Relaxed structures: F-43m BeS(110) on Cmc21 Si2N2O(110)

3 cells of BeS(110) on 2 of Si2N2O(110), with [001] along [001]; the film is strained by +1.1% and −0.3% in the plane and +0.1% along its normal. The learned potential PET-MAD placed the film on the substrate, for up to three pairs of terminations. DFT then relaxed up to 6 Å on each side of the interface, with the rest of the substrate held and the rest of the film rigid, and the same atoms of each slab alone.

The interface (33 Be, 32 N, 16 O, 33 S and 32 Si atoms), relaxed in r2SCAN+rVV10:
146
Lattice="4.8488 0 0 0 10.4348 0 0 0 50.4" pbc="T T F"
N 0.728 2.259 7.153
N 0.728 7.476 7.153
Si 2.231 2.621 7.57
Si 2.231 7.838 7.57
O 2.815 4.103 7.68
O 2.815 9.321 7.68
N 3.181 1.462 8.312
N 3.181 6.679 8.312
Si 0.028 1.683 8.553
Si 0.028 6.901 8.553
Si 2.426 0.007 8.832
Si 2.426 5.224 8.832
N 0.745 0.19 9.121
N 0.745 5.407 9.121
O 0.22 2.77 9.787
O 0.22 7.987 9.787
Si 4.846 4.314 10.238
Si 4.846 9.531 10.238
N 3.168 4.71 10.297
N 3.168 9.927 10.297
N 0.747 4.506 11.777
Si 2.42 4.879 11.84
N 0.747 9.723 11.777
Si 2.42 10.097 11.84
O 2.679 1.174 12.371
O 2.679 6.391 12.371
N 3.174 3.775 12.931
N 3.174 8.992 12.931
Si 4.848 4.005 13.247
Si 4.848 9.223 13.247
Si 2.423 2.328 13.485
Si 2.423 7.545 13.485
N 0.749 2.558 13.801
N 0.749 7.776 13.801
O 0.255 5.16 14.362
O 0.255 10.377 14.362
Si 4.848 1.455 14.897
Si 4.848 6.672 14.897
N 3.174 1.84 14.962
N 3.174 7.058 14.962
N 0.749 1.605 16.439
N 0.749 6.823 16.439
Si 2.423 1.991 16.504
Si 2.423 7.208 16.504
O 2.679 3.503 17.039
O 2.679 8.721 17.039
N 3.174 0.887 17.6
N 3.174 6.105 17.6
Si 4.848 1.118 17.916
Si 4.848 6.335 17.916
Si 2.423 4.658 18.154
Si 2.423 9.875 18.154
N 0.749 4.888 18.47
N 0.749 10.106 18.47
O 0.255 2.272 19.03
O 0.255 7.489 19.03
Si 4.844 3.786 19.536
N 3.186 4.209 19.622
Si 0.006 8.997 19.592
N 3.175 9.397 19.659
N 0.775 3.89 21.039
Si 2.424 4.311 21.16
N 0.757 9.1 21.155
Si 2.44 9.458 21.23
O 2.641 5.762 21.841
O 2.717 0.486 21.895
N 3.187 3.118 22.135
N 3.194 8.341 22.306
Si 4.836 3.395 22.461
Si 0.004 8.608 22.652
Si 2.458 1.762 22.857
Si 2.454 6.924 22.983
N 0.787 2.013 23.119
N 0.775 7.195 23.281
O 0.103 4.627 23.448
O 0.154 9.876 23.703
Si 4.806 0.964 24.172
Si 4.796 6.001 24.266
N 3.243 1.557 24.404
N 3.214 6.53 24.472
Be 2.677 2.27 25.736
Be 2.414 6.652 25.911
S 1.01 5.06 25.967
S 0.954 1.206 26.137
S 1.07 8.279 26.117
Be 2.003 9.91 26.486
S 3.444 3.055 27.574
Be 4.692 4.901 27.648
S 3.478 6.564 27.759
Be 4.74 8.224 27.774
S 3.501 10.011 27.816
Be 4.597 1.355 27.852
Be 2.248 3.078 29.399
S 1.03 4.787 29.418
Be 2.253 6.53 29.445
S 1.051 1.332 29.467
S 1.053 8.273 29.511
Be 2.233 9.999 29.505
Be 4.672 1.32 31.172
S 3.465 3.06 31.172
Be 4.672 4.798 31.172
S 3.465 6.538 31.172
Be 4.672 8.276 31.172
S 3.465 10.016 31.172
S 1.041 1.321 32.894
Be 2.248 3.059 32.894
S 1.041 4.799 32.894
Be 2.248 6.537 32.894
S 1.041 8.277 32.894
Be 2.248 10.015 32.894
Be 4.672 1.32 34.616
S 3.465 3.06 34.616
Be 4.672 4.798 34.616
S 3.465 6.538 34.616
Be 4.672 8.276 34.616
S 3.465 10.016 34.616
S 1.041 1.321 36.338
Be 2.248 3.059 36.337
S 1.041 4.799 36.338
Be 2.248 6.537 36.337
S 1.041 8.277 36.338
Be 2.248 10.015 36.337
Be 4.672 1.32 38.059
S 3.465 3.06 38.059
Be 4.672 4.798 38.059
S 3.465 6.538 38.059
Be 4.672 8.276 38.059
S 3.465 10.016 38.059
S 1.033 1.319 39.782
Be 2.243 3.058 39.752
S 1.033 4.798 39.782
Be 2.243 6.537 39.752
S 1.033 8.276 39.782
Be 2.243 10.015 39.752
Be 4.67 1.319 41.536
S 3.466 3.058 41.482
Be 4.67 4.797 41.536
S 3.466 6.537 41.482
Be 4.67 8.275 41.536
S 3.466 10.015 41.482
Be 1.905 3.057 42.801
Be 1.905 6.536 42.801
Be 1.905 10.014 42.801
S 0.98 1.318 43.284
S 0.98 4.796 43.284
S 0.98 8.274 43.284

The strained slab of F-43m BeS(110) alone (33 Be and 33 S atoms), relaxed in r2SCAN+rVV10:
66
Lattice="4.8488 0 0 0 10.4348 0 0 0 30.72" pbc="T T F"
S 0.995 1.317 6.685
S 0.995 4.795 6.685
S 0.995 8.274 6.685
Be 1.93 3.056 7.147
Be 1.93 6.535 7.147
Be 1.93 10.013 7.147
Be 4.678 1.317 8.425
Be 4.678 4.796 8.425
Be 4.678 8.274 8.425
S 3.471 3.056 8.487
S 3.471 6.535 8.487
S 3.471 10.013 8.487
S 1.034 1.317 10.195
Be 2.246 3.056 10.218
S 1.034 4.796 10.195
Be 2.245 6.535 10.218
S 1.034 8.274 10.195
Be 2.245 10.013 10.218
Be 4.678 1.317 11.916
S 3.472 3.057 11.916
Be 4.678 4.796 11.916
S 3.472 6.535 11.916
Be 4.678 8.274 11.916
S 3.472 10.014 11.916
S 1.047 1.318 13.638
Be 2.254 3.056 13.638
S 1.047 4.796 13.638
Be 2.254 6.535 13.638
S 1.047 8.275 13.638
Be 2.254 10.013 13.638
Be 4.678 1.317 15.36
S 3.472 3.057 15.36
Be 4.678 4.796 15.36
S 3.472 6.535 15.36
Be 4.678 8.274 15.36
S 3.472 10.014 15.36
S 1.047 1.318 17.081
Be 2.254 3.056 17.081
S 1.047 4.796 17.081
Be 2.254 6.535 17.081
S 1.047 8.275 17.081
Be 2.254 10.013 17.081
Be 4.678 1.317 18.803
S 3.472 3.057 18.803
Be 4.678 4.796 18.803
S 3.472 6.535 18.803
Be 4.678 8.274 18.803
S 3.472 10.014 18.803
S 1.04 1.317 20.526
Be 2.249 3.056 20.496
S 1.04 4.795 20.526
Be 2.249 6.534 20.496
S 1.04 8.273 20.526
Be 2.249 10.012 20.496
S 3.473 3.056 22.226
S 3.473 6.534 22.226
S 3.473 10.012 22.226
Be 4.677 1.316 22.28
Be 4.677 4.795 22.28
Be 4.677 8.273 22.28
Be 1.912 3.055 23.545
Be 1.912 6.533 23.545
Be 1.912 10.011 23.545
S 0.987 1.315 24.027
S 0.987 4.793 24.027
S 0.987 8.272 24.027
